Relaxed point defects in ZrSi2 (Cmcm)

Each is one defect in a periodic cell, named by the atoms that it adds and removes. Nearby atoms may have rearranged, and its site needn't be the most stable one. Unless it was free, the lattice is the bulk crystal's, which may come from another functional.

One interstitial H atom (HSi8Zr4), relaxed in r2SCAN with the lattice free:
13
Lattice="3.6992 0.0002 3.6813 0 0 7.3627 1.8483 -7.4964 0" pbc="T T T"
Zr 1.888 -5.873 0.879
Si 3.761 -6.759 2.726
H 2.386 -5.192 2.726
Si 1.864 -3.606 2.726
Zr 1.888 -5.873 4.573
Si 3.767 -3.718 4.592
Si 1.881 -0.763 4.567
Si 3.729 -6.728 6.407
Si 1.881 -3.72 6.407
Zr 3.726 -1.559 6.407
Si 3.767 -3.718 8.222
Si 1.881 -0.763 8.248
Zr 3.748 -1.59 10.088
